Relaxed structures: Pm-3m VTc(111) on Fd-3m SrPd2(111)

7 cells of VTc(111) on 4 of SrPd2(111), with [12-3] along [10-1]; the film is strained by −1.4% and −1.4% in the plane and +1.6% along its normal. The learned potential PET-MAD placed the film on the substrate, for up to three pairs of terminations. DFT then relaxed up to 6 Å on each side of the interface, with the rest of the substrate held and the rest of the film rigid, and the same atoms of each slab alone.

The interface (48 Pd, 24 Sr, 49 Tc and 49 V atoms), relaxed in r2SCAN+rVV10:
170
Lattice="11.0782 0 0 -5.5391 9.594 0 0 0 38.4" pbc="T T F"
Sr 0.002 3.2 6.566
Sr 5.542 3.2 6.566
Sr -2.767 7.997 6.566
Sr 2.772 7.997 6.566
Pd 1.374 0.793 8.181
Pd 4.165 0.796 8.179
Pd 6.913 0.793 8.181
Pd 9.704 0.796 8.179
Pd 2.769 3.214 8.178
Pd 8.308 3.214 8.178
Pd -1.396 5.59 8.181
Pd 1.395 5.593 8.179
Pd 4.143 5.59 8.181
Pd 6.934 5.593 8.179
Pd -0.001 8.011 8.178
Pd 5.538 8.011 8.178
Sr -0.001 3.199 9.906
Sr 5.538 3.199 9.906
Sr -2.771 7.996 9.906
Sr 2.768 7.996 9.906
Pd 2.771 1.6 10.425
Pd 8.31 1.6 10.425
Pd 0.002 6.397 10.425
Pd 5.541 6.397 10.425
Sr 5.536 -0.001 10.994
Sr 11.075 -0.001 10.994
Sr 2.766 4.796 10.994
Sr 8.306 4.796 10.994
Pd 2.77 0 12.678
Pd 8.309 0 12.678
Pd -1.385 2.398 12.678
Pd 1.385 2.398 12.678
Pd 4.154 2.398 12.678
Pd 6.924 2.398 12.678
Pd 0 4.797 12.678
Pd 5.539 4.797 12.678
Pd -4.154 7.196 12.678
Pd -1.385 7.196 12.678
Pd 1.385 7.196 12.678
Pd 4.154 7.196 12.678
Sr 8.3 4.8 14.283
Sr 2.83 4.779 14.433
Sr -0.015 9.593 14.367
Sr 5.548 9.557 14.412
Pd 5.506 3.197 14.869
Pd 2.779 7.948 14.902
Pd -2.801 8.065 14.857
Pd 0.042 3.171 15.021
Sr 8.372 1.599 15.459
Sr 0.107 6.32 15.459
Sr 2.715 1.621 15.566
Sr 5.525 6.384 15.719
Pd -2.513 6.329 16.828
Pd 7.011 3.959 16.968
Pd 5.486 1.602 17.058
Pd -1.407 8.764 17.086
Pd 1.395 8.829 17.086
Pd 4.09 8.812 17.109
Pd 4.235 3.946 17.217
Pd -4.202 8.686 17.198
Pd -1.326 3.978 17.269
Pd 2.865 6.374 17.28
Pd -0.047 1.541 17.528
Pd 1.461 3.956 17.487
Sr 8.005 1.779 18.758
Sr 0.232 6.653 18.785
Sr 2.657 1.216 18.909
Sr 7.094 6.118 19.084
Pd 5.453 0.077 19.262
Pd 3.493 4.786 19.621
Pd 4.796 8.904 19.614
Pd -0.234 3.391 19.657
Tc 4.572 2.547 20.909
Tc -1.85 8.034 20.918
Tc 2.127 9.242 20.941
Tc 0.394 1.177 20.96
Tc 8.53 3.866 20.971
Tc 1.291 5.123 21.012
Tc 5.05 6.604 20.97
V -4.241 8.434 21.646
V 5.235 0.201 21.707
V 9.205 1.552 21.747
V 2.109 2.954 21.692
V 6.018 4.281 21.694
V -1.144 5.711 21.702
V 2.832 7.058 21.696
Tc 2.857 0.691 22.517
Tc 6.844 1.999 22.537
Tc -3.519 6.152 22.51
Tc 0.472 7.482 22.545
Tc -0.295 3.401 22.597
Tc 3.656 4.754 22.575
Tc 4.464 8.878 22.565
V -1.9 7.975 23.35
V 0.503 1.117 23.38
V 4.455 2.479 23.359
V 8.399 3.858 23.372
V 1.272 5.22 23.391
V 5.228 6.598 23.371
V 2.066 9.321 23.361
Tc 5.233 0.195 24.294
Tc 9.2 1.564 24.297
Tc 2.084 2.939 24.291
Tc 6.028 4.3 24.277
Tc -1.114 5.689 24.289
Tc 2.865 7.052 24.289
Tc -4.247 8.427 24.269
V 2.868 0.658 25.141
V 6.826 2.02 25.141
V -3.472 6.141 25.135
V 0.485 7.508 25.144
V -0.302 3.396 25.159
V 3.655 4.766 25.155
V 4.45 8.879 25.152
Tc 0.493 1.112 26.03
Tc 4.45 2.484 26.03
Tc 8.4 3.853 26.029
Tc 1.277 5.225 26.031
Tc 5.241 6.596 26.026
Tc -1.889 7.966 26.028
Tc 2.073 9.334 26.029
V 5.241 0.196 26.923
V 9.197 1.567 26.923
V 2.075 2.937 26.923
V 6.032 4.308 26.923
V -1.09 5.678 26.923
V 2.867 7.049 26.923
V -4.255 8.42 26.923
Tc 2.867 0.652 27.802
Tc 6.823 2.023 27.802
Tc -0.299 3.393 27.802
Tc 3.658 4.764 27.802
Tc -3.464 6.135 27.802
Tc 0.492 7.505 27.802
Tc 4.449 8.876 27.802
V 0.491 1.109 28.633
V 4.448 2.48 28.633
V 8.404 3.851 28.633
V 1.283 5.221 28.633
V 5.239 6.592 28.633
V -1.883 7.962 28.633
V 2.074 9.333 28.633
Tc 5.241 0.195 29.538
Tc 9.197 1.566 29.538
Tc 2.076 2.936 29.538
Tc 6.032 4.307 29.538
Tc -1.09 5.677 29.538
Tc 2.867 7.048 29.538
Tc -4.255 8.418 29.538
V 2.87 0.654 30.465
V 6.826 2.025 30.465
V -0.296 3.396 30.465
V 3.661 4.766 30.465
V -3.461 6.137 30.465
V 0.496 7.507 30.465
V 4.452 8.878 30.465
Tc 0.493 1.108 31.191
Tc 4.45 2.479 31.191
Tc 8.406 3.849 31.191
Tc 1.285 5.22 31.191
Tc 5.241 6.59 31.191
Tc -1.881 7.961 31.191
Tc 2.076 9.332 31.191
V 5.243 0.197 31.938
V 9.199 1.568 31.938
V 2.077 2.938 31.938
V 6.034 4.309 31.938
V -1.088 5.68 31.938
V 2.869 7.05 31.938
V -4.253 8.421 31.938

The strained slab of Pm-3m VTc(111) alone (49 Tc and 49 V atoms), relaxed in r2SCAN+rVV10:
98
Lattice="11.0782 0 0 -5.5391 9.594 0 0 0 24" pbc="T T F"
Tc 0.482 1.11 6.482
Tc 4.438 2.481 6.482
Tc 8.395 3.852 6.482
Tc 1.273 5.221 6.482
Tc 5.23 6.593 6.482
Tc -1.892 7.963 6.482
Tc 2.064 9.334 6.482
V 5.223 0.194 7.227
V 9.18 1.565 7.227
V 2.058 2.935 7.227
V 6.015 4.306 7.227
V -1.107 5.676 7.227
V 2.85 7.047 7.227
V -4.272 8.417 7.227
Tc 2.849 0.649 8.044
Tc 6.806 2.019 8.044
Tc -0.316 3.39 8.044
Tc 3.64 4.761 8.044
Tc -3.481 6.131 8.044
Tc 0.475 7.502 8.044
Tc 4.431 8.872 8.044
V 0.479 1.109 8.86
V 4.435 2.48 8.859
V 8.392 3.851 8.86
V 1.27 5.221 8.86
V 5.227 6.592 8.86
V -1.895 7.962 8.859
V 2.061 9.333 8.859
Tc 5.229 0.194 9.783
Tc 9.186 1.565 9.783
Tc 2.064 2.935 9.783
Tc 6.02 4.306 9.783
Tc -1.101 5.676 9.783
Tc 2.855 7.047 9.783
Tc -4.267 8.417 9.783
V 2.857 0.654 10.657
V 6.813 2.024 10.657
V -0.308 3.395 10.657
V 3.648 4.766 10.657
V -3.474 6.136 10.657
V 0.483 7.507 10.657
V 4.439 8.877 10.657
Tc 0.483 1.111 11.537
Tc 4.439 2.482 11.537
Tc 8.396 3.852 11.537
Tc 1.274 5.223 11.537
Tc 5.23 6.593 11.537
Tc -1.891 7.964 11.537
Tc 2.065 9.335 11.537
V 5.233 0.194 12.435
V 9.19 1.565 12.435
V 2.068 2.935 12.435
V 6.025 4.306 12.435
V -1.097 5.676 12.435
V 2.86 7.047 12.435
V -4.262 8.418 12.435
Tc 2.859 0.65 13.314
Tc 6.816 2.021 13.314
Tc -0.306 3.391 13.314
Tc 3.651 4.762 13.314
Tc -3.471 6.132 13.314
Tc 0.485 7.503 13.314
Tc 4.442 8.873 13.314
V 0.484 1.107 14.144
V 4.441 2.478 14.144
V 8.397 3.849 14.144
V 1.276 5.219 14.144
V 5.232 6.59 14.144
V -1.89 7.96 14.144
V 2.067 9.331 14.144
Tc 5.234 0.193 15.05
Tc 9.19 1.563 15.05
Tc 2.068 2.934 15.05
Tc 6.025 4.305 15.05
Tc -1.097 5.675 15.05
Tc 2.86 7.046 15.05
Tc -4.262 8.416 15.05
V 2.862 0.652 15.977
V 6.819 2.023 15.977
V -0.303 3.393 15.977
V 3.654 4.764 15.977
V -3.468 6.135 15.977
V 0.489 7.505 15.977
V 4.445 8.876 15.977
Tc 0.486 1.106 16.702
Tc 4.443 2.477 16.702
Tc 8.399 3.847 16.702
Tc 1.277 5.218 16.702
Tc 5.234 6.588 16.702
Tc -1.888 7.959 16.702
Tc 2.069 9.329 16.702
V 5.236 0.195 17.45
V 9.192 1.566 17.45
V 2.07 2.936 17.45
V 6.027 4.307 17.45
V -1.095 5.678 17.45
V 2.862 7.048 17.45
V -4.26 8.419 17.45

The interface (48 Pd, 24 Sr, 49 Tc and 49 V atoms), relaxed in r2SCAN+rVV10:
170
Lattice="11.0782 0 0 -5.5391 9.594 0 0 0 38.4" pbc="T T F"
Sr 0.002 3.2 6.58
Sr 5.542 3.2 6.58
Sr -2.767 7.997 6.58
Sr 2.772 7.997 6.58
Pd 1.374 0.793 8.194
Pd 4.165 0.796 8.192
Pd 6.913 0.793 8.194
Pd 9.704 0.796 8.192
Pd 2.769 3.214 8.192
Pd 8.308 3.214 8.192
Pd -1.396 5.59 8.194
Pd 1.395 5.593 8.192
Pd 4.143 5.59 8.194
Pd 6.934 5.593 8.192
Pd -0.001 8.011 8.192
Pd 5.538 8.011 8.192
Sr -0.001 3.199 9.92
Sr 5.538 3.199 9.92
Sr -2.771 7.996 9.92
Sr 2.768 7.996 9.92
Pd 2.771 1.6 10.438
Pd 8.31 1.6 10.438
Pd 0.002 6.397 10.438
Pd 5.541 6.397 10.438
Sr 5.536 -0.001 11.008
Sr 11.075 -0.001 11.008
Sr 2.766 4.796 11.008
Sr 8.306 4.796 11.008
Pd 2.77 0 12.692
Pd 8.309 0 12.692
Pd -1.385 2.398 12.692
Pd 1.385 2.398 12.692
Pd 4.154 2.398 12.692
Pd 6.924 2.398 12.692
Pd 0 4.797 12.692
Pd 5.539 4.797 12.692
Pd -4.154 7.196 12.692
Pd -1.385 7.196 12.692
Pd 1.385 7.196 12.692
Pd 4.154 7.196 12.692
Sr -0.008 0.012 14.417
Sr -2.772 4.801 14.357
Sr 2.784 4.805 14.424
Sr -0.005 9.587 14.429
Pd 0.014 3.154 14.917
Pd 5.487 3.212 14.922
Pd -2.728 8.037 14.914
Pd 2.773 7.998 14.953
Sr 2.774 1.608 15.485
Sr 8.319 1.594 15.469
Sr 0.007 6.41 15.471
Sr 5.529 6.395 15.482
Pd -4.11 8.99 17.046
Pd 5.361 1.561 17.082
Pd -1.433 3.937 17.064
Pd 1.513 3.883 17.063
Pd 6.879 4.076 17.072
Pd -2.685 6.399 17.057
Pd 2.885 6.445 17.257
Pd 1.351 8.688 17.252
Pd 4.063 8.893 17.261
Pd -0.098 1.644 17.363
Pd 4.228 4.083 17.387
Pd -1.369 8.697 17.375
Sr 7.653 1.686 18.663
Sr 0.261 5.798 18.674
Sr 5.965 6.986 18.681
Sr 2.766 1.623 18.889
Pd -2.778 4.821 19.24
Pd 10.145 0.333 19.793
Pd 3.503 5.536 19.811
Pd 0.228 8.682 19.801
V 2.766 8.052 20.746
V 9.255 2.759 20.931
V 6.02 5.062 20.925
V -1.43 6.733 20.93
V 5.212 1.245 20.985
V 1.909 3.964 20.987
V -4.346 9.348 20.996
Tc 1.151 6.276 21.648
Tc 7.568 0.757 21.656
Tc 0.419 2.127 21.686
Tc 4.342 3.458 21.686
Tc 5.119 7.545 21.65
Tc -2.003 8.99 21.686
Tc -2.771 4.861 21.797
V 2.769 1.661 22.412
V 9.871 0.285 22.501
V 6.766 3.017 22.49
V -0.403 4.456 22.485
V 3.56 5.793 22.506
V -3.606 7.112 22.484
V 0.41 8.506 22.506
Tc 5.159 1.204 23.398
Tc 9.126 2.579 23.404
Tc 1.965 3.961 23.396
Tc 5.92 5.291 23.403
Tc -1.202 6.711 23.401
Tc 2.767 8.057 23.351
Tc -4.363 9.412 23.401
V 7.525 0.748 24.27
V 0.402 2.125 24.275
V 4.349 3.482 24.273
V 1.181 6.243 24.268
V 5.133 7.595 24.269
V -1.991 8.976 24.272
V -2.772 4.861 24.357
Tc 9.886 0.283 25.141
Tc 2.764 1.661 25.134
Tc 3.549 5.777 25.141
Tc 0.398 8.519 25.141
Tc 6.727 3.023 25.154
Tc -0.396 4.413 25.154
Tc -3.575 7.142 25.154
V 5.137 1.204 26.02
V 9.101 2.565 26.025
V 1.978 3.947 26.021
V 5.919 5.319 26.026
V -1.183 6.699 26.026
V 2.766 8.058 26.006
V -4.357 9.431 26.022
Tc 7.511 0.751 26.92
Tc 0.39 2.122 26.92
Tc 4.346 3.493 26.92
Tc -2.776 4.863 26.92
Tc 1.181 6.234 26.92
Tc 5.137 7.604 26.92
Tc -1.984 8.975 26.92
V 9.886 0.294 27.791
V 2.764 1.665 27.791
V 6.721 3.035 27.791
V -0.401 4.406 27.791
V 3.555 5.777 27.791
V -3.566 7.147 27.791
V 0.39 8.518 27.791
Tc 5.138 1.208 28.655
Tc 9.095 2.579 28.655
Tc 1.973 3.949 28.655
Tc 5.929 5.32 28.655
Tc -1.192 6.69 28.655
Tc 2.764 8.061 28.655
Tc -4.357 9.431 28.655
V 7.512 0.751 29.555
V 0.391 2.122 29.555
V 4.347 3.493 29.555
V -2.775 4.863 29.555
V 1.182 6.234 29.555
V 5.138 7.604 29.555
V -1.983 8.975 29.555
Tc 9.887 0.294 30.4
Tc 2.766 1.665 30.4
Tc 6.722 3.035 30.4
Tc -0.4 4.406 30.4
Tc 3.557 5.777 30.4
Tc -3.565 7.147 30.4
Tc 0.392 8.518 30.4
V 5.141 1.208 31.203
V 9.097 2.578 31.203
V 1.976 3.949 31.203
V 5.932 5.319 31.203
V -1.19 6.69 31.203
V 2.767 8.06 31.203
V -4.355 9.431 31.203
Tc 7.518 0.75 31.937
Tc 0.396 2.12 31.937
Tc 4.353 3.491 31.937
Tc -2.769 4.861 31.937
Tc 1.187 6.232 31.937
Tc 5.144 7.602 31.937
Tc -1.978 8.973 31.937

The strained slab of Pm-3m VTc(111) alone (49 Tc and 49 V atoms), relaxed in r2SCAN+rVV10:
98
Lattice="11.0782 0 0 -5.5391 9.594 0 0 0 24" pbc="T T F"
V 5.149 1.202 6.483
V 9.105 2.572 6.483
V 1.984 3.943 6.484
V 5.94 5.313 6.483
V -1.182 6.684 6.483
V 2.775 8.055 6.483
V -4.347 9.425 6.483
Tc 7.512 0.753 7.228
Tc 0.39 2.124 7.228
Tc 4.347 3.494 7.228
Tc -2.775 4.865 7.228
Tc 1.181 6.235 7.228
Tc 5.138 7.606 7.228
Tc -1.984 8.976 7.228
V 9.885 0.3 7.962
V 2.763 1.671 7.962
V 6.72 3.041 7.962
V -0.402 4.412 7.962
V 3.554 5.783 7.962
V -3.567 7.153 7.962
V 0.389 8.524 7.962
Tc 5.141 1.212 8.904
Tc 9.097 2.583 8.904
Tc 1.976 3.953 8.904
Tc 5.932 5.324 8.904
Tc -1.19 6.694 8.904
Tc 2.767 8.065 8.904
Tc -4.355 9.436 8.904
V 7.516 0.76 9.78
V 0.394 2.13 9.78
V 4.351 3.501 9.78
V -2.771 4.872 9.78
V 1.186 6.242 9.78
V 5.142 7.613 9.78
V -1.98 8.983 9.78
Tc 9.888 0.3 10.657
Tc 2.766 1.671 10.657
Tc 6.723 3.041 10.657
Tc -0.399 4.412 10.657
Tc 3.557 5.782 10.657
Tc -3.564 7.153 10.657
Tc 0.392 8.524 10.657
V 5.139 1.216 11.531
V 9.096 2.586 11.531
V 1.974 3.957 11.531
V 5.931 5.327 11.531
V -1.191 6.698 11.531
V 2.766 8.069 11.531
V -4.356 9.439 11.531
Tc 7.511 0.762 12.432
Tc 0.389 2.132 12.432
Tc 4.346 3.503 12.432
Tc -2.776 4.874 12.432
Tc 1.18 6.244 12.432
Tc 5.137 7.615 12.432
Tc -1.985 8.985 12.432
V 9.885 0.305 13.303
V 2.764 1.675 13.303
V 6.72 3.046 13.303
V -0.402 4.416 13.303
V 3.555 5.787 13.303
V -3.567 7.157 13.303
V 0.39 8.528 13.303
Tc 5.138 1.218 14.167
Tc 9.094 2.589 14.167
Tc 1.973 3.96 14.167
Tc 5.929 5.33 14.167
Tc -1.193 6.701 14.167
Tc 2.764 8.071 14.167
Tc -4.358 9.442 14.167
V 7.512 0.762 15.067
V 0.39 2.132 15.067
V 4.347 3.503 15.067
V -2.775 4.874 15.067
V 1.181 6.244 15.067
V 5.138 7.615 15.067
V -1.984 8.985 15.067
Tc 9.887 0.305 15.912
Tc 2.765 1.675 15.912
Tc 6.722 3.046 15.912
Tc -0.4 4.417 15.912
Tc 3.557 5.787 15.912
Tc -3.565 7.158 15.912
Tc 0.391 8.528 15.912
V 5.141 1.218 16.715
V 9.097 2.589 16.715
V 1.975 3.959 16.715
V 5.932 5.33 16.715
V -1.19 6.7 16.715
V 2.767 8.071 16.715
V -4.355 9.441 16.715
Tc 7.517 0.76 17.449
Tc 0.396 2.13 17.449
Tc 4.352 3.501 17.449
Tc -2.77 4.872 17.449
Tc 1.187 6.242 17.449
Tc 5.143 7.613 17.449
Tc -1.978 8.983 17.449

The interface (48 Pd, 24 Sr, 49 Tc and 49 V atoms), relaxed in r2SCAN+rVV10:
170
Lattice="11.0782 0 0 -5.5391 9.594 0 0 0 38.4" pbc="T T F"
Pd 0.001 0.004 6.743
Pd 5.54 0.004 6.743
Pd -2.768 4.801 6.743
Pd 2.771 4.801 6.743
Sr -0.002 3.192 6.981
Sr 5.537 3.192 6.981
Sr -2.772 7.989 6.981
Sr 2.767 7.989 6.981
Pd 1.393 0.801 8.886
Pd 4.148 0.802 8.886
Pd 6.933 0.801 8.886
Pd 9.687 0.802 8.886
Pd 2.77 3.19 8.884
Pd 8.309 3.19 8.884
Pd -1.376 5.598 8.886
Pd 1.378 5.599 8.886
Pd 4.163 5.598 8.886
Pd 6.918 5.599 8.886
Pd 0 7.987 8.884
Pd 5.539 7.987 8.884
Sr -0.002 3.196 10.488
Sr 5.537 3.196 10.488
Sr -2.771 7.994 10.488
Sr 2.768 7.994 10.488
Pd 2.77 1.599 11.105
Pd 8.309 1.599 11.105
Pd 0 6.396 11.105
Pd 5.539 6.396 11.105
Sr 2.767 4.794 11.638
Sr 8.306 4.794 11.638
Sr -0.003 9.591 11.638
Sr 5.536 9.591 11.638
Pd 2.77 0 13.334
Pd 8.309 0 13.334
Pd -1.385 2.398 13.334
Pd 1.385 2.398 13.334
Pd 4.154 2.398 13.334
Pd 6.924 2.398 13.334
Pd 0 4.797 13.334
Pd 5.539 4.797 13.334
Pd -4.154 7.196 13.334
Pd -1.385 7.196 13.334
Pd 1.385 7.196 13.334
Pd 4.154 7.196 13.334
Sr -5.451 9.483 14.768
Sr 8.276 4.77 15.024
Sr 2.662 4.86 15.04
Sr 5.588 0.065 15.078
Pd -0.005 3.132 15.644
Pd 2.762 7.966 15.602
Pd 5.508 3.229 15.69
Pd -2.793 8.034 15.66
Sr 8.542 1.403 15.797
Sr 2.724 1.595 15.971
Sr 5.556 6.43 16.078
Sr -0.137 6.55 16.244
Pd 0.188 0.779 17.459
Pd 4.01 4.592 17.732
Pd 6.848 1.984 17.861
Pd -2.716 6.312 17.914
Pd 2.334 6.693 17.955
Pd 1.264 3.149 18.114
Pd -3.03 9.04 18.312
Sr -1.754 3.303 18.585
Pd 0.542 9.062 18.592
Sr 4.306 2.021 18.811
Sr 3.305 9.214 18.804
Pd 6.515 4.461 18.886
Pd -0.069 5.497 18.872
Sr 5.735 7.308 19.278
V 1.073 1.038 19.798
Pd 2.304 4.834 19.834
Pd -1.294 7.66 19.855
V 1.247 7.191 20.524
V -2.823 5.725 20.624
V 7.375 1.644 20.654
V 0.511 3.163 20.709
V 4.559 4.511 20.716
V 3.393 0.289 20.798
Tc 9.911 1.279 21.422
Tc 0.388 9.449 21.426
Tc 2.772 2.607 21.526
Tc 6.774 3.939 21.51
Tc -0.414 5.38 21.497
Tc 3.538 6.68 21.541
Tc -3.504 8.048 21.576
V 5.14 2.14 22.299
V -1.973 3.488 22.275
V 2.792 8.983 22.253
V 1.123 0.766 22.365
V 2.009 4.953 22.402
V 5.955 6.275 22.366
V -1.191 7.601 22.407
Tc 3.566 0.332 23.246
Tc 7.508 1.666 23.193
Tc 0.398 3.079 23.222
Tc 4.397 4.42 23.229
Tc -2.752 5.77 23.229
Tc 1.189 7.189 23.197
Tc 5.139 8.541 23.17
V 9.877 1.229 24.081
V 2.78 2.604 24.101
V 6.745 3.955 24.13
V -0.393 5.336 24.11
V 3.571 6.73 24.106
V -3.558 8.083 24.113
V 0.419 9.458 24.087
Tc 2.777 8.996 24.946
Tc 1.187 0.776 24.956
Tc 5.155 2.138 24.964
Tc -1.973 3.498 24.957
Tc 1.992 4.896 24.966
Tc 5.945 6.259 24.968
Tc -1.181 7.626 24.974
V 3.566 0.322 25.84
V 7.523 1.681 25.834
V 0.399 3.053 25.836
V 4.359 4.431 25.838
V -2.758 5.798 25.837
V 1.195 7.177 25.832
V 5.148 8.547 25.814
Tc 9.898 1.234 26.73
Tc 2.776 2.604 26.73
Tc 6.733 3.975 26.73
Tc -0.389 5.345 26.73
Tc 3.568 6.716 26.73
Tc -3.554 8.086 26.73
Tc 0.402 9.457 26.73
V 1.194 0.776 27.601
V 5.151 2.147 27.601
V -1.971 3.518 27.601
V 1.986 4.888 27.601
V 5.942 6.259 27.601
V -1.18 7.629 27.601
V 2.777 9 27.601
Tc 3.568 0.32 28.465
Tc 7.525 1.69 28.465
Tc 0.403 3.061 28.465
Tc 4.36 4.431 28.465
Tc -2.762 5.802 28.465
Tc 1.194 7.173 28.465
Tc 5.151 8.543 28.465
V 9.899 1.234 29.366
V 2.777 2.604 29.366
V 6.734 3.975 29.366
V -0.388 5.345 29.366
V 3.569 6.716 29.366
V -3.553 8.087 29.366
V 0.403 9.457 29.366
Tc 1.196 0.776 30.21
Tc 5.152 2.147 30.21
Tc -1.969 3.518 30.21
Tc 1.987 4.888 30.21
Tc 5.944 6.259 30.21
Tc -1.178 7.629 30.21
Tc 2.778 9 30.21
V 3.571 0.319 31.013
V 7.528 1.69 31.013
V 0.406 3.06 31.013
V 4.362 4.431 31.013
V -2.759 5.802 31.013
V 1.197 7.172 31.013
V 5.154 8.543 31.013
Tc 9.904 1.232 31.748
Tc 2.783 2.602 31.748
Tc 6.739 3.973 31.748
Tc -0.382 5.343 31.748
Tc 3.574 6.714 31.748
Tc -3.548 8.085 31.748
Tc 0.409 9.455 31.748
